Relaxed surfaces of GeAs3Al4 (P-43m)

Miller indices refer to the conventional cell with roughly a = 5.7 Å. A slab's termination, or an adsorbate's site, needn't be the most stable one. Unless it was free, the lattice is the bulk crystal's, which may come from another functional.

A (111) slab (32 Al, 24 As and 8 Ge atoms), relaxed in r2SCAN with the first 32 atoms held:
64
Lattice="8.0727 0 0 0 13.9823 0 0 0 24.6346" pbc="T T F"
Al 2.015 1.163 10.261
Al 6.058 1.163 10.261
Al 0 4.661 10.256
Al 4.036 4.664 10.261
Al 2.021 8.155 10.261
Al 6.051 8.155 10.261
Al 0 11.655 10.261
Al 4.036 11.652 10.256
Ge 0 0 11.083
As 4.036 0 11.083
As 2.018 3.496 11.083
As 6.055 3.496 11.083
As 0 6.991 11.083
Ge 4.036 6.991 11.083
As 2.018 10.487 11.083
As 6.055 10.487 11.083
Al 0 0 13.551
Al 4.036 0.003 13.556
Al 2.021 3.494 13.556
Al 6.051 3.494 13.556
Al 0 6.995 13.556
Al 4.036 6.991 13.551
Al 2.015 10.485 13.556
Al 6.058 10.485 13.556
As 0 2.33 14.379
Ge 4.036 2.33 14.379
As 2.018 5.826 14.379
As 6.055 5.826 14.379
Ge 0 9.322 14.379
As 4.036 9.322 14.379
As 2.018 12.817 14.379
As 6.055 12.817 14.379
As 6.094 1.137 7.612
As 4.029 4.718 7.607
Ge 0.175 4.77 7.55
As 2.058 8.128 7.612
As 8.065 11.709 7.607
Ge 4.211 11.761 7.55
As 2.012 1.169 7.699
As 6.048 8.16 7.699
Al 4.078 2.361 7.798
Al 0.042 9.352 7.798
Al 8.057 2.457 7.997
Al 6.149 5.761 8.01
Al 4.021 9.448 7.997
Al 2.113 12.752 8.01
Al 2.083 5.865 8.598
Al 6.119 12.856 8.598
As 3.184 1.838 16.699
Al 0.786 2.814 16.674
Ge 1.185 5.345 16.726
Al 6.866 6.265 16.674
As 7.22 8.829 16.699
Al 4.822 9.805 16.674
Ge 5.221 12.336 16.726
Al 2.829 13.256 16.674
Al 5.214 3.011 17.501
Al 1.178 10.002 17.501
Al 3.195 6.506 17.593
Al 7.232 13.497 17.593
As 7.227 1.856 18.244
As 5.221 5.331 18.244
As 3.19 8.847 18.244
As 1.185 12.322 18.244

A (100) slab (24 Al, 18 As and 6 Ge atoms), relaxed in r2SCAN:
48
Lattice="5.7082 0 0 0 11.4165 0 0 0 31.0447" pbc="T T F"
As 3.012 9.168 6.907
Ge 4.575 10.982 7.602
Al 3.782 1.763 8.409
Al 1.198 10.047 8.423
Al 3.861 7.674 8.619
Al 1.977 3.616 8.776
As 5.627 2.812 9.721
As 2.83 5.724 9.668
As 0.027 8.458 9.878
As 2.764 11.343 9.862
Al 4.335 4.363 11.202
Al 1.365 1.452 11.293
Al 1.414 7.004 11.313
Al 4.265 9.934 11.298
As 2.85 2.919 12.601
Ge 5.691 11.381 12.64
Ge 5.686 5.669 12.724
As 2.838 8.488 12.683
Al 4.284 1.44 14.032
Al 1.439 4.29 14.127
Al 4.284 7.095 14.143
Al 1.397 9.97 14.075
As 5.702 2.835 15.501
As 0.006 8.544 15.544
As 2.861 11.407 15.457
As 2.847 5.699 15.588
Al 1.424 1.387 16.902
Al 4.269 9.999 16.918
Al 4.311 4.262 16.97
Al 1.424 7.149 17.013
Ge 0.022 11.378 18.32
As 2.87 2.78 18.362
Ge 0.017 5.672 18.404
As 2.858 8.627 18.444
Al 4.295 1.296 19.732
Al 1.443 4.226 19.747
Al 4.343 7.16 19.752
Al 1.373 10.071 19.843
As 5.681 2.75 21.167
As 2.945 5.635 21.182
As 0.081 8.521 21.324
As 2.878 0.015 21.376
Al 3.731 9.324 22.269
Al 1.848 1.965 22.425
Al 4.51 4.339 22.621
Al 1.926 7.471 22.636
Ge 1.133 5.273 23.443
As 2.696 3.46 24.138

A (110) slab (12 Al, 9 As and 3 Ge atoms), relaxed in r2SCAN with the first 8 atoms held:
24
Lattice="5.7082 0 0 0 8.0727 0 0 0 24.0139" pbc="T T F"
As 0 0 10.996
Al 4.283 2.021 10.996
Ge 0 4.036 10.996
Al 4.283 6.051 10.996
Al 1.425 0 13.018
As 2.854 2.018 13.015
Al 1.425 4.036 13.011
As 2.854 6.055 13.015
As 0.234 4.036 6.604
Ge 5.386 0 7.133
Al 4.587 2.251 7.385
Al 4.587 5.822 7.385
Al 1.389 0 8.945
Al 1.308 4.036 8.92
As 2.794 2.034 8.987
As 2.794 6.039 8.987
Ge 5.644 0 14.99
As 5.654 4.036 15.009
Al 4.218 2.013 15.109
Al 4.218 6.059 15.109
Al 1.825 0 16.534
Al 1.795 4.036 16.567
As 2.958 2.033 17.229
As 2.958 6.04 17.229

A (210) slab (40 Al, 30 As and 10 Ge atoms), relaxed in r2SCAN with the first 28 atoms held:
80
Lattice="11.4165 0 0 0 12.764 0 0 0 26.6878" pbc="T T F"
As 2.854 0 11.43
As 8.562 0 11.43
As 0 6.382 11.43
As 5.708 6.382 11.43
Al 1.425 1.916 12.066
Al 7.133 1.916 12.066
Al 4.283 8.299 12.069
Al 9.992 8.299 12.069
As 2.854 3.829 12.707
As 8.562 3.829 12.707
Ge 0 10.211 12.707
Ge 5.708 10.211 12.707
Al 1.425 5.743 13.348
Al 7.133 5.743 13.348
Al 4.283 12.123 13.344
Al 9.992 12.123 13.344
As 0 1.276 13.983
As 5.708 1.276 13.983
As 2.854 7.658 13.983
As 8.562 7.658 13.983
Al 4.283 3.194 14.622
Al 9.992 3.194 14.622
Al 1.425 9.574 14.618
Al 7.133 9.574 14.618
Ge 0 5.106 15.259
Ge 5.708 5.106 15.259
As 2.854 11.488 15.259
As 8.562 11.488 15.259
As 3.033 1.356 7.426
As 8.742 1.356 7.426
Ge 5.155 6.799 7.52
Ge 10.863 6.799 7.52
Al 2.127 3.306 8.545
Al 7.835 3.306 8.545
Al 4.626 9.018 8.617
Al 10.334 9.018 8.617
Al 1.219 0.579 8.731
Al 6.927 0.579 8.731
As 3.163 5.49 8.781
As 8.871 5.49 8.781
As 5.575 11.368 8.847
As 11.283 11.368 8.847
Al 1.284 7.012 9.444
Al 6.993 7.012 9.444
Al 4.221 0.632 9.476
Al 9.929 0.632 9.476
Ge 0.173 2.613 9.994
Ge 5.881 2.613 9.994
As 2.731 8.933 10.139
As 8.439 8.933 10.139
Al 4.305 4.495 10.781
Al 10.013 4.495 10.781
Al 1.363 10.861 10.816
Al 7.071 10.861 10.816
Al 1.41 0.576 15.901
Al 7.118 0.576 15.901
Al 4.211 7.029 15.876
Al 9.919 7.029 15.876
As 5.52 8.957 16.516
As 11.228 8.957 16.516
As 3.095 2.46 16.706
As 8.803 2.46 16.706
Al 1.487 4.496 17.231
Al 7.195 4.496 17.231
Al 4.105 10.905 17.273
Al 9.813 10.905 17.273
Al 4.427 4.667 17.463
Al 10.135 4.667 17.463
As 2.848 6.518 17.931
As 8.556 6.518 17.931
Ge 0.345 12.291 17.919
Ge 6.053 12.291 17.919
Al 1.66 8.73 18.001
Al 7.368 8.73 18.001
Al 5.122 1.8 18.262
Al 10.83 1.8 18.262
As 2.243 10.868 19.017
As 7.951 10.868 19.017
As 0.15 3.875 19.216
As 5.859 3.875 19.216
